Relaxed structures from a DFT study of the etch step (*Si)SiF3 + F(g) → *Si• + SiF4(g) (F• breaking the last Si-Si back bond; once the site has reacted with 2 F2; Ge in place of one of the site's Si neighbours) on Si(100)-(2×1), with one F on each dimer atom

They can include metastable forms and reference structures, such as a clean host or a free molecule. Learned potentials proposed many of the starting structures, and made any amorphous part.

A slab (F13GeH16Si55, net moment 1 μB), relaxed in r2SCAN+rVV10 with the first 32 atoms held:
85
Lattice="10.8715 0 0 0 10.8715 0 0 0 25" pbc="T T F"
H 0.81 0.81 6
H 6.24 0.8 6
H 1.91 1.91 6
H 7.35 1.91 6
H 3.52 3.52 6
H 8.96 3.52 6
H 4.63 4.63 6
H 10.07 4.63 6
H 0.8 6.24 6
H 6.24 6.24 6
H 1.91 7.35 6
H 7.35 7.35 6
H 3.52 8.96 6
H 8.96 8.96 6
H 4.63 10.07 6
H 10.07 10.07 6
Si 0 0 6.93
Si 5.44 0 6.93
Si 2.72 2.72 6.93
Si 8.15 2.72 6.93
Si 0 5.44 6.93
Si 5.44 5.44 6.93
Si 2.72 8.15 6.93
Si 8.15 8.15 6.93
Si 4.08 1.36 8.29
Si 9.51 1.36 8.29
Si 1.36 4.08 8.29
Si 6.79 4.08 8.29
Si 4.08 6.79 8.29
Si 9.51 6.79 8.29
Si 1.36 9.51 8.29
Si 6.79 9.51 8.29
Si 8.142 0.017 9.643
Si 5.444 2.712 9.645
Si 10.859 2.737 9.645
Si 2.698 5.451 9.648
Si 0.014 8.146 9.645
Si 2.741 10.847 9.62
Si 8.152 5.423 9.672
Si 5.424 8.152 9.652
Si 1.35 1.319 10.915
Si 6.806 1.383 11.039
Si 4.049 4.062 10.958
Si 6.74 6.76 11.007
Si 4.093 9.529 11.028
Si 9.511 9.515 10.955
Si 9.538 4.09 11.07
Si 1.38 6.822 11.052
Si 2.746 2.612 12.244
Si 0.006 0.012 12.299
Si 8.154 8.137 12.27
Si 8.147 2.748 12.435
Si 5.336 5.397 12.372
Si 2.735 8.205 12.42
Si 5.475 10.863 12.404
Si 0.02 5.491 12.451
Si 9.508 1.294 13.721
Si 4.079 1.359 13.709
Ge 1.344 3.865 13.67
Si 1.294 9.54 13.737
Si 6.893 9.503 13.704
Si 6.77 4.161 13.759
Si 4.127 6.873 13.767
Si 9.465 6.86 13.753
F 2.751 4.428 14.69
Si 2.421 0.301 14.939
Si 5.986 7.743 14.907
Si 5.511 2.661 15.036
Si 7.648 5.993 14.962
Si 10.357 8.664 14.957
Si 8.663 10.366 14.955
Si 10.714 2.72 15.113
F 1.236 6.198 15.47
F 6.559 1.611 15.637
F 9.679 3.819 15.638
Si 2.796 6.506 15.65
F 2.726 8.024 16.145
F 4.8 3.328 16.279
F 0.462 2.102 16.437
F 5.612 8.115 16.42
F 2.835 10.837 16.437
F 7.929 5.693 16.504
F 10.675 8.35 16.489
F 8.35 10.682 16.488
F 3.372 5.704 16.866

A slab (F9GeH16Si54, net moment 1 μB), relaxed in r2SCAN+rVV10 with the first 32 atoms held:
80
Lattice="10.8715 0 0 0 10.8715 0 0 0 25" pbc="T T F"
H 0.81 0.81 6
H 6.24 0.8 6
H 1.91 1.91 6
H 7.35 1.91 6
H 3.52 3.52 6
H 8.96 3.52 6
H 4.63 4.63 6
H 10.07 4.63 6
H 0.8 6.24 6
H 6.24 6.24 6
H 1.91 7.35 6
H 7.35 7.35 6
H 3.52 8.96 6
H 8.96 8.96 6
H 4.63 10.07 6
H 10.07 10.07 6
Si 0 0 6.93
Si 5.44 0 6.93
Si 2.72 2.72 6.93
Si 8.15 2.72 6.93
Si 0 5.44 6.93
Si 5.44 5.44 6.93
Si 2.72 8.15 6.93
Si 8.15 8.15 6.93
Si 4.08 1.36 8.29
Si 9.51 1.36 8.29
Si 1.36 4.08 8.29
Si 6.79 4.08 8.29
Si 4.08 6.79 8.29
Si 9.51 6.79 8.29
Si 1.36 9.51 8.29
Si 6.79 9.51 8.29
Si 8.132 0.019 9.649
Si 10.863 2.733 9.642
Si 8.16 5.42 9.643
Si 2.697 5.455 9.649
Si 0.015 8.138 9.647
Si 5.418 8.159 9.649
Si 2.736 10.857 9.641
Si 5.459 2.697 9.651
Si 1.368 1.361 10.948
Si 4.081 4.079 10.934
Si 9.506 9.512 10.942
Si 9.507 4.071 11.039
Si 6.778 6.777 10.959
Si 6.794 1.356 11.083
Si 1.36 6.802 11.071
Si 4.076 9.507 11.051
Si 0.003 0.001 12.269
Si 2.752 2.717 12.27
Si 5.405 5.419 12.304
Si 8.13 8.162 12.269
Si 10.813 5.47 12.423
Si 8.174 2.726 12.455
Si 2.724 8.164 12.457
Si 5.425 10.848 12.457
Si 9.568 1.298 13.739
Si 4.005 1.376 13.729
Ge 1.307 3.979 13.702
Si 6.77 4.141 13.728
Si 4.187 6.82 13.701
Si 9.432 6.862 13.73
Si 1.302 9.559 13.731
Si 6.845 9.463 13.753
F 2.381 5.023 14.675
Si 10.369 8.65 14.926
Si 8.664 10.362 14.946
Si 2.214 0.467 14.967
Si 0.478 2.153 15.018
Si 5.423 2.725 15.02
Si 7.649 5.947 14.956
Si 5.943 7.661 14.972
F 6.408 1.734 15.794
F 4.617 3.537 16.121
F 8.058 5.54 16.45
F 10.755 8.26 16.43
F 2.645 0.06 16.454
F 0.075 2.539 16.514
F 5.559 8.066 16.47
F 8.351 10.699 16.477
